Relaxed surfaces of La3Al2N3 (I4/mmm)

Miller indices refer to the conventional cell with roughly a = 3.8 Å, c = 20.5 Å. A slab's termination, or an adsorbate's site, needn't be the most stable one. Unless it was free, the lattice is the bulk crystal's, which may come from another functional.

A (110) slab (8 Al, 12 La and 12 N atoms), relaxed in r2SCAN:
32
Lattice="5.3497 0 0 -2.6748 10.2188 0 0 0 23.6645" pbc="T T F"
La 2.674 2.478 7.835
La 0.001 7.741 7.835
Al -0.001 4.463 7.859
Al 2.676 5.756 7.859
La 0 0 7.953
N 2.675 0 7.994
N -0.001 2.582 8.015
N 2.676 7.636 8.015
N 0 0 10.363
N 2.675 2.628 10.35
Al 2.675 4.52 10.411
Al 0 5.699 10.411
N 0 7.59 10.35
La 2.675 0 10.505
La 0 2.549 10.527
La 2.675 7.67 10.527
La 2.675 2.549 13.137
La 0 7.67 13.137
La 0 0 13.159
N 2.675 0 13.302
N 0 2.628 13.314
Al 0 4.52 13.253
Al 2.675 5.699 13.253
N 2.675 7.59 13.314
N 2.674 2.582 15.65
N 0.001 7.636 15.65
N 0 0 15.67
La 2.675 0 15.712
La -0.001 2.478 15.829
Al 2.674 4.463 15.805
Al 0.001 5.756 15.805
La 2.675 7.741 15.829

A (110) slab with Al2La3N beyond the crystal's formula (16 Al, 24 La and 22 N atoms), relaxed in r2SCAN:
62
Lattice="10.563 0 0 2.7093 10.3506 0 0 0 23.6645" pbc="T T F"
La 8.891 3.036 7.778
Al 5.71 4.109 7.826
Al 7.628 6.285 7.823
La 4.473 7.161 7.833
La 10.32 8.531 7.765
Al 7.064 9.141 7.841
Al 6.254 1.137 7.889
La 3.168 1.9 7.92
La 1.541 5.104 7.944
N 8.092 0.658 7.975
N 0.763 2.572 8.002
N 3.856 4.506 8.03
N 2.065 7.75 7.99
La 2.825 10.339 7.988
N 5.266 9.692 8.059
N 8.766 3.223 10.298
Al 6.951 3.749 10.253
N 1.412 5.16 10.314
Al 6.455 6.599 10.34
N 10.13 8.415 10.286
Al 8.293 8.847 10.265
N 4.618 7.089 10.364
N 2.773 10.335 10.378
La 8.142 0.641 10.529
Al 5.124 1.423 10.542
N 3.296 1.898 10.486
La 0.7 2.588 10.511
La 9.519 5.796 10.545
La 2.05 7.752 10.488
La 3.894 4.526 10.591
La 5.243 9.668 10.587
La 3.076 1.967 13.12
La 8.701 3.236 13.073
Al 7.471 6.34 13.122
La 4.453 7.122 13.135
La 10.062 8.445 13.077
La 10.545 0.011 13.176
La 11.895 5.175 13.153
N 9.3 5.865 13.179
N 7.977 0.674 13.3
Al 6.14 1.164 13.325
N 11.183 2.603 13.35
N 12.531 7.779 13.287
Al 5.644 4.014 13.411
N 3.829 4.54 13.367
Al 7.011 9.266 13.399
N 5.174 9.698 13.378
N 8.739 3.257 15.635
N 10.039 8.422 15.606
N 10.53 0.013 15.674
La 11.054 2.659 15.721
N 11.833 5.191 15.663
La 9.427 5.863 15.744
N 4.503 7.105 15.69
La 12.479 7.775 15.677
La 8.122 0.602 15.831
Al 4.967 1.478 15.842
Al 6.886 3.654 15.838
Al 6.341 6.626 15.776
Al 8.24 8.972 15.823
La 3.704 4.727 15.886
La 4.984 9.582 15.899

A (110) slab with La6N2 beyond the crystal's formula (16 Al, 30 La and 26 N atoms), relaxed in r2SCAN:
72
Lattice="5.3497 0 0 0 20.4375 0 0 0 26.3393" pbc="T T F"
Al 0 4.485 7.926
Al 2.675 5.734 7.926
La 0 12.545 7.881
La 2.675 18.111 7.881
La 0 0.201 8.004
La 2.675 2.564 7.951
La 0 7.655 7.951
La 2.675 10.018 8.004
N 0 10.251 8.024
N 2.675 20.405 8.024
N 0 2.603 8.08
N 2.675 7.616 8.08
N 0 12.835 10.298
N 2.675 17.822 10.298
N 0 0.034 10.41
N 2.675 10.185 10.41
Al 0 14.744 10.393
Al 2.675 15.913 10.393
N 2.675 2.634 10.461
Al 2.675 4.521 10.533
Al 0 5.698 10.533
N 0 7.585 10.461
La 2.675 12.741 10.463
La 0 17.915 10.463
La 2.675 0.044 10.584
La 0 10.174 10.584
La 0 2.589 10.653
La 2.675 7.63 10.653
N 2.675 12.858 13.011
Al 2.675 14.754 13.015
Al 0 15.902 13.015
N 0 17.799 13.011
La 0 12.754 13.079
La 2.675 17.902 13.079
La 0 0 13.17
N 2.675 0 13.17
N 0 10.219 13.17
La 2.675 10.219 13.17
La 2.675 2.535 13.261
N 0 2.639 13.329
Al 0 4.536 13.324
Al 2.675 5.683 13.324
N 2.675 7.58 13.329
La 0 7.683 13.261
La 2.675 12.808 15.687
La 0 17.849 15.687
La 0 10.263 15.755
Al 0 14.74 15.806
Al 2.675 15.916 15.806
La 2.675 20.393 15.755
La 0 2.523 15.876
Al 2.675 4.525 15.946
Al 0 5.694 15.946
La 2.675 7.696 15.876
N 2.675 10.253 15.929
N 0 12.853 15.878
N 2.675 17.804 15.878
N 0 20.403 15.929
N 2.675 2.616 16.041
N 0 7.603 16.041
N 2.675 0.033 18.316
N 0 10.186 18.316
La 2.675 10.42 18.336
N 2.675 12.822 18.259
N 0 17.835 18.259
La 0 20.236 18.336
La 0 12.783 18.388
Al 2.675 14.704 18.414
Al 0 15.952 18.414
La 2.675 17.874 18.388
La 2.675 2.327 18.458
La 0 7.892 18.458

A (110) slab with La6N2 beyond the crystal's formula (16 Al, 30 La and 26 N atoms), relaxed in r2SCAN:
72
Lattice="5.3497 0 0 0 20.4375 0 0 0 29.0141" pbc="T T F"
La 2.675 2.341 7.986
La 2.675 18.097 7.986
N 2.675 0 8.085
La 0 0 8.15
N 2.675 2.657 10.413
N 2.675 17.78 10.413
La 0 2.559 10.524
Al 2.675 4.567 10.477
Al 0 5.794 10.52
La 2.675 7.755 10.499
La 2.675 12.682 10.499
Al 0 14.644 10.52
Al 2.675 15.871 10.477
La 0 17.879 10.524
N 0 0 10.56
La 2.675 0 10.643
La 0 10.219 10.621
N 0 7.661 10.7
N 2.675 10.219 10.665
N 0 12.776 10.7
Al 2.675 5.701 13.036
N 2.675 7.599 13.009
N 0 10.219 13.034
N 2.675 12.839 13.009
Al 2.675 14.737 13.036
La 0 0 13.194
N 2.675 0 13.228
La 2.675 2.543 13.166
N 0 2.643 13.158
Al 0 4.525 13.197
La 0 7.676 13.215
La 2.675 10.219 13.174
La 0 12.761 13.215
Al 0 15.912 13.197
N 0 17.794 13.158
La 2.675 17.894 13.166
N 0 0 15.786
La 2.675 0 15.82
La 0 2.543 15.848
Al 2.675 4.525 15.817
La 2.675 7.676 15.8
La 0 10.219 15.84
La 2.675 12.761 15.8
Al 2.675 15.912 15.817
La 0 17.894 15.848
N 2.675 2.643 15.856
N 2.675 17.794 15.856
Al 0 5.701 15.978
N 0 7.599 16.006
N 2.675 10.219 15.98
N 0 12.839 16.006
Al 0 14.737 15.978
N 2.675 7.661 18.314
N 0 10.219 18.349
N 2.675 12.776 18.314
La 0 0 18.371
La 2.675 10.219 18.393
N 2.675 0 18.454
La 2.675 2.559 18.49
Al 0 4.567 18.538
Al 2.675 5.794 18.494
La 0 7.755 18.515
La 0 12.682 18.515
Al 2.675 14.644 18.494
Al 0 15.871 18.538
La 2.675 17.879 18.49
N 0 2.657 18.601
N 0 17.78 18.601
N 0 0 20.93
La 2.675 0 20.864
La 0 2.341 21.028
La 0 18.097 21.028

A (110) slab with La12N8 beyond the crystal's formula (12 Al, 30 La and 26 N atoms), relaxed in r2SCAN:
68
Lattice="10.563 0 0 -2.7093 10.3506 0 0 0 26.3393" pbc="T T F"
La 7.583 1.62 7.917
La 1.625 3.555 7.917
La 6.098 7.48 7.922
La 0.401 8.046 7.922
La 0.173 0.063 8.035
N -0.677 2.588 8.049
La 9.035 5.112 8.035
N 0.671 5.702 8.056
N -2.032 7.763 8.054
N 5.828 9.824 8.056
N 7.351 1.892 10.363
N 1.857 3.284 10.363
N 5.973 7.123 10.375
N 0.526 8.403 10.375
N 0.085 0.023 10.467
Al 5.523 1.432 10.537
Al 3.686 3.743 10.537
N 9.124 5.152 10.467
Al 4.143 6.625 10.529
Al 2.356 8.901 10.529
La 2.51 0.655 10.551
La -0.677 2.588 10.585
La 6.699 4.52 10.551
La 1.068 5.813 10.59
La -2.032 7.763 10.595
La 5.431 9.712 10.59
N 2.554 0.666 13.059
Al 4.391 1.148 13.136
Al 4.817 4.028 13.136
N 6.654 4.51 13.059
La 0 0 13.17
La 7.441 1.948 13.178
N -0.677 2.588 13.16
La 1.768 3.227 13.178
La -1.355 5.175 13.17
Al 3.037 6.323 13.203
La 6.086 7.124 13.161
N -2.032 7.763 13.18
La 0.413 8.402 13.161
Al 3.462 9.203 13.203
N 1.2 5.841 13.28
N 5.3 9.685 13.28
La 2.422 0.638 15.749
La -0.677 2.588 15.745
La 6.786 4.537 15.749
Al 5.498 1.45 15.811
Al 3.71 3.725 15.811
La 1.155 5.83 15.788
Al 4.168 6.608 15.802
La -2.032 7.763 15.755
Al 2.331 8.918 15.802
La 5.344 9.696 15.788
N -1.27 5.199 15.873
N 7.769 10.327 15.873
N 7.328 1.948 15.965
N 1.88 3.228 15.965
N 5.996 7.067 15.976
N 0.503 8.459 15.976
N 2.025 0.527 18.284
N -0.677 2.588 18.285
N 7.183 4.649 18.284
La -1.181 5.238 18.305
N -2.032 7.763 18.291
La 7.68 10.288 18.305
La 7.452 2.304 18.417
La 1.756 2.871 18.417
La 6.229 6.795 18.422
La 0.27 8.73 18.422
